Relaxed structures from a DFT study of SiH3 adsorbed on Rh(111) precovered with 7.0 Cl per nm²

They can include metastable forms and reference structures, such as a clean host or a free molecule. Learned potentials proposed many of the starting structures, and made any amorphous part.

A slab (Cl7H3Rh64Si), relaxed in rev-vdW-DF2 with the first 32 atoms held:
75
Lattice="10.7803 0 0 -5.3901 9.336 0 0 0 22.5" pbc="T T F"
Rh 0 1.556 6
Rh 2.695 1.556 6
Rh 5.39 1.556 6
Rh 8.085 1.556 6
Rh -1.347 3.89 6
Rh 1.347 3.89 6
Rh 4.043 3.89 6
Rh 6.738 3.89 6
Rh -2.695 6.224 6
Rh 0 6.224 6
Rh 2.695 6.224 6
Rh 5.39 6.224 6
Rh -4.043 8.558 6
Rh -1.348 8.558 6
Rh 1.348 8.558 6
Rh 4.043 8.558 6
Rh 1.347 0.778 8.2
Rh 4.043 0.778 8.2
Rh 6.738 0.778 8.2
Rh 9.433 0.778 8.2
Rh 0 3.112 8.2
Rh 2.695 3.112 8.2
Rh 5.39 3.112 8.2
Rh 8.085 3.112 8.2
Rh -1.347 5.446 8.2
Rh 1.347 5.446 8.2
Rh 4.043 5.446 8.2
Rh 6.738 5.446 8.2
Rh -2.695 7.78 8.2
Rh 0 7.78 8.2
Rh 2.695 7.78 8.2
Rh 5.39 7.78 8.2
Rh -1.351 7 10.338
Rh 2.702 0.006 10.363
Rh -1.35 2.338 10.355
Rh 1.346 2.328 10.39
Rh 4.037 2.326 10.403
Rh 6.727 2.332 10.389
Rh -0.014 4.666 10.39
Rh 2.69 4.679 10.386
Rh 5.389 4.672 10.405
Rh 8.07 4.675 10.361
Rh 1.339 6.984 10.367
Rh 4.042 6.988 10.41
Rh 6.728 7.007 10.401
Rh 0 9.334 10.393
Rh 2.685 9.331 10.351
Rh 5.389 9.33 10.351
Rh 8.057 1.536 12.513
Rh -0.008 1.559 12.546
Rh -2.7 6.245 12.529
Rh -0.03 6.219 12.527
Rh -1.331 8.547 12.53
Rh 1.335 8.54 12.537
Rh 4.064 8.546 12.512
Rh -4.023 8.563 12.548
Rh 2.706 1.531 12.568
Rh 5.406 1.528 12.589
Rh 4.118 3.845 12.602
Rh -1.381 3.912 12.6
Rh 1.321 3.871 12.578
Rh 6.755 3.899 12.552
Rh 5.407 6.242 12.598
Rh 2.687 6.252 12.7
H 0.053 3.216 13.566
H 4.389 3.675 14.194
Si 2.704 4.502 14.273
Cl 9.403 0.73 14.391
Cl -1.35 6.969 14.437
Cl 1.994 0.437 14.55
Cl 8.008 3.836 14.56
Cl 1.999 7.488 14.615
Cl 5.504 1.246 14.86
Cl 5.506 6.458 14.88
H 2.667 4.56 15.762

A slab (Cl7H3Rh64Si), relaxed in rev-vdW-DF2 with the first 32 atoms held:
75
Lattice="10.7803 0 0 -5.3901 9.336 0 0 0 22.5" pbc="T T F"
Rh 0 1.556 6
Rh 2.695 1.556 6
Rh 5.39 1.556 6
Rh 8.085 1.556 6
Rh -1.347 3.89 6
Rh 1.347 3.89 6
Rh 4.043 3.89 6
Rh 6.738 3.89 6
Rh -2.695 6.224 6
Rh 0 6.224 6
Rh 2.695 6.224 6
Rh 5.39 6.224 6
Rh -4.043 8.558 6
Rh -1.348 8.558 6
Rh 1.348 8.558 6
Rh 4.043 8.558 6
Rh 1.347 0.778 8.2
Rh 4.043 0.778 8.2
Rh 6.738 0.778 8.2
Rh 9.433 0.778 8.2
Rh 0 3.112 8.2
Rh 2.695 3.112 8.2
Rh 5.39 3.112 8.2
Rh 8.085 3.112 8.2
Rh -1.347 5.446 8.2
Rh 1.347 5.446 8.2
Rh 4.043 5.446 8.2
Rh 6.738 5.446 8.2
Rh -2.695 7.78 8.2
Rh 0 7.78 8.2
Rh 2.695 7.78 8.2
Rh 5.39 7.78 8.2
Rh 8.086 0.016 10.367
Rh 1.358 2.331 10.369
Rh 4.039 2.349 10.364
Rh 6.717 2.341 10.371
Rh 9.428 2.337 10.357
Rh -2.692 4.669 10.398
Rh -0.008 4.681 10.377
Rh 2.688 4.685 10.405
Rh 5.397 4.666 10.4
Rh -4.047 7.009 10.37
Rh -1.351 7.014 10.394
Rh 1.339 7.001 10.375
Rh 4.041 7.008 10.355
Rh -2.702 9.324 10.367
Rh 0.006 9.328 10.37
Rh 5.384 9.332 10.403
Rh 0.002 1.526 12.537
Rh 2.684 1.548 12.52
Rh 5.386 1.566 12.521
Rh -1.341 3.892 12.519
Rh 1.36 3.896 12.544
Rh 2.674 6.217 12.549
Rh -1.348 8.539 12.531
Rh 1.34 8.572 12.52
Rh 4.045 8.598 12.536
Rh 8.056 1.571 12.553
Rh 4.008 3.905 12.582
Rh 6.724 3.872 12.581
Rh -2.661 6.21 12.646
Rh -0.015 6.235 12.62
Rh 5.346 6.204 12.604
Rh -4.074 8.573 12.582
H 4.872 6.226 14.147
H -2.213 6.227 14.198
Cl 4.037 0.736 14.386
Cl 0.007 3.004 14.396
Cl 2.712 7.976 14.407
Si 6.703 6.37 14.457
Cl 7.301 2.637 14.562
Cl 3.513 4.082 14.829
Cl -0.014 6.333 14.934
Cl -4.173 8.406 15.159
H 6.694 5.595 15.725

A slab (Cl7H3Rh64Si), relaxed in rev-vdW-DF2 with the first 32 atoms held:
75
Lattice="10.7803 0 0 -5.3901 9.336 0 0 0 22.5" pbc="T T F"
Rh 0 1.556 6
Rh 2.695 1.556 6
Rh 5.39 1.556 6
Rh 8.085 1.556 6
Rh -1.347 3.89 6
Rh 1.347 3.89 6
Rh 4.043 3.89 6
Rh 6.738 3.89 6
Rh -2.695 6.224 6
Rh 0 6.224 6
Rh 2.695 6.224 6
Rh 5.39 6.224 6
Rh -4.043 8.558 6
Rh -1.348 8.558 6
Rh 1.348 8.558 6
Rh 4.043 8.558 6
Rh 1.347 0.778 8.2
Rh 4.043 0.778 8.2
Rh 6.738 0.778 8.2
Rh 9.433 0.778 8.2
Rh 0 3.112 8.2
Rh 2.695 3.112 8.2
Rh 5.39 3.112 8.2
Rh 8.085 3.112 8.2
Rh -1.347 5.446 8.2
Rh 1.347 5.446 8.2
Rh 4.043 5.446 8.2
Rh 6.738 5.446 8.2
Rh -2.695 7.78 8.2
Rh 0 7.78 8.2
Rh 2.695 7.78 8.2
Rh 5.39 7.78 8.2
Rh 10.774 0.006 10.368
Rh 1.364 2.329 10.393
Rh 4.044 2.32 10.372
Rh 6.732 2.346 10.366
Rh 9.425 2.336 10.37
Rh -2.685 4.667 10.382
Rh 0.011 4.663 10.379
Rh 2.692 4.691 10.375
Rh 5.38 4.673 10.366
Rh -4.032 6.994 10.387
Rh -1.351 7.006 10.377
Rh 1.335 6.997 10.373
Rh 4.054 6.984 10.399
Rh -2.705 9.334 10.369
Rh 0.011 9.328 10.381
Rh 2.707 9.326 10.382
Rh 5.42 1.553 12.525
Rh 6.736 3.906 12.544
Rh -0.025 6.237 12.534
Rh 1.338 8.54 12.53
Rh -4.07 8.573 12.542
Rh 4.071 8.578 12.538
Rh 2.689 1.517 12.554
Rh -0.033 1.576 12.56
Rh 8.053 1.568 12.55
Rh 4.082 3.832 12.578
Rh -1.344 3.85 12.558
Rh 1.33 3.863 12.585
Rh -2.654 6.24 12.559
Rh 5.402 6.191 12.55
Rh -1.377 8.575 12.557
Rh 2.684 6.28 12.699
H 4.153 3.399 14.15
H 1.281 3.709 14.244
Si 2.768 4.602 14.282
Cl 5.399 8.509 14.541
Cl 3.338 0.413 14.568
Cl 6.65 1.546 14.559
Cl -0.917 2.578 14.587
Cl 6.335 5.175 14.552
Cl -1.222 6.198 14.565
Cl 2.042 7.575 14.626
H 2.851 4.755 15.76

A slab (Cl7H3Rh64Si), relaxed in rev-vdW-DF2 with the first 32 atoms held:
75
Lattice="10.7803 0 0 -5.3901 9.336 0 0 0 22.5" pbc="T T F"
Rh 0 1.556 6
Rh 2.695 1.556 6
Rh 5.39 1.556 6
Rh 8.085 1.556 6
Rh -1.347 3.89 6
Rh 1.347 3.89 6
Rh 4.043 3.89 6
Rh 6.738 3.89 6
Rh -2.695 6.224 6
Rh 0 6.224 6
Rh 2.695 6.224 6
Rh 5.39 6.224 6
Rh -4.043 8.558 6
Rh -1.348 8.558 6
Rh 1.348 8.558 6
Rh 4.043 8.558 6
Rh 1.347 0.778 8.2
Rh 4.043 0.778 8.2
Rh 6.738 0.778 8.2
Rh 9.433 0.778 8.2
Rh 0 3.112 8.2
Rh 2.695 3.112 8.2
Rh 5.39 3.112 8.2
Rh 8.085 3.112 8.2
Rh -1.347 5.446 8.2
Rh 1.347 5.446 8.2
Rh 4.043 5.446 8.2
Rh 6.738 5.446 8.2
Rh -2.695 7.78 8.2
Rh 0 7.78 8.2
Rh 2.695 7.78 8.2
Rh 5.39 7.78 8.2
Rh 1.341 6.992 10.343
Rh 2.699 0.004 10.355
Rh 5.378 -0.001 10.39
Rh 8.073 0.003 10.357
Rh -1.342 2.336 10.388
Rh 1.348 2.337 10.359
Rh 4.035 2.326 10.392
Rh 6.73 2.333 10.399
Rh -0.02 4.672 10.391
Rh 2.696 4.679 10.372
Rh 5.399 4.674 10.403
Rh 8.078 4.678 10.376
Rh -1.348 6.997 10.355
Rh 4.037 6.99 10.414
Rh 6.724 7.009 10.399
Rh 5.387 9.333 10.354
Rh 8.072 1.522 12.535
Rh 0.012 1.565 12.548
Rh 2.721 1.553 12.547
Rh -2.681 6.244 12.54
Rh 0.013 6.218 12.526
Rh -1.334 8.536 12.546
Rh -4.054 8.552 12.519
Rh 1.332 8.554 12.512
Rh 4.034 8.564 12.543
Rh 5.391 1.524 12.588
Rh 4.138 3.841 12.586
Rh -1.372 3.915 12.629
Rh 1.337 3.885 12.572
Rh 6.77 3.905 12.557
Rh 5.39 6.246 12.609
Rh 2.699 6.25 12.678
H 0.039 3.279 13.576
H 4.42 3.648 14.172
Si 2.754 4.491 14.266
Cl 1.44 0.772 14.425
Cl 8.857 0.44 14.521
Cl 1.347 7.099 14.507
Cl -2.039 7.372 14.534
Cl 8.011 3.868 14.578
Cl 5.296 1.233 14.862
Cl 5.24 6.413 14.904
H 2.694 4.519 15.755

A slab (Cl7H3Rh64Si), relaxed in rev-vdW-DF2 with the first 32 atoms held:
75
Lattice="10.7803 0 0 -5.3901 9.336 0 0 0 22.5" pbc="T T F"
Rh 0 1.556 6
Rh 2.695 1.556 6
Rh 5.39 1.556 6
Rh 8.085 1.556 6
Rh -1.347 3.89 6
Rh 1.347 3.89 6
Rh 4.043 3.89 6
Rh 6.738 3.89 6
Rh -2.695 6.224 6
Rh 0 6.224 6
Rh 2.695 6.224 6
Rh 5.39 6.224 6
Rh -4.043 8.558 6
Rh -1.348 8.558 6
Rh 1.348 8.558 6
Rh 4.043 8.558 6
Rh 1.347 0.778 8.2
Rh 4.043 0.778 8.2
Rh 6.738 0.778 8.2
Rh 9.433 0.778 8.2
Rh 0 3.112 8.2
Rh 2.695 3.112 8.2
Rh 5.39 3.112 8.2
Rh 8.085 3.112 8.2
Rh -1.347 5.446 8.2
Rh 1.347 5.446 8.2
Rh 4.043 5.446 8.2
Rh 6.738 5.446 8.2
Rh -2.695 7.78 8.2
Rh 0 7.78 8.2
Rh 2.695 7.78 8.2
Rh 5.39 7.78 8.2
Rh -0.005 0.01 10.372
Rh 8.072 0.002 10.4
Rh 1.343 2.329 10.362
Rh 4.046 2.343 10.368
Rh 6.727 2.321 10.394
Rh 9.403 2.335 10.379
Rh -2.683 4.685 10.429
Rh -0.017 4.676 10.366
Rh 2.683 4.661 10.365
Rh 5.399 4.67 10.364
Rh -1.348 7.002 10.359
Rh 1.353 6.999 10.365
Rh 4.037 7.005 10.357
Rh 6.722 6.988 10.394
Rh -2.708 9.323 10.374
Rh -0.008 9.33 10.398
Rh 0.004 1.552 12.518
Rh 2.706 1.559 12.542
Rh 1.35 3.89 12.514
Rh 4.022 3.879 12.514
Rh 0.018 6.22 12.544
Rh 2.673 6.221 12.514
Rh 5.381 6.213 12.529
Rh -1.366 8.54 12.506
Rh 4.039 8.575 12.542
Rh 8.052 1.534 12.588
Rh 5.367 1.556 12.571
Rh -1.348 3.894 12.558
Rh 6.723 3.859 12.633
Rh 1.359 8.539 12.561
Rh -4.086 8.588 12.552
Rh -2.692 6.216 12.714
H 6.421 3.495 14.199
Cl 0.129 3.13 14.411
Cl 3.974 5.375 14.415
Cl 0.983 7.203 14.526
Cl 5.304 8.653 14.54
Cl 3.974 1.632 14.552
Si 7.48 4.903 14.595
Cl -2.228 7.65 14.589
Cl 7.831 1.259 14.859
H -2.205 4.332 15.426
H 6.527 5.57 15.53
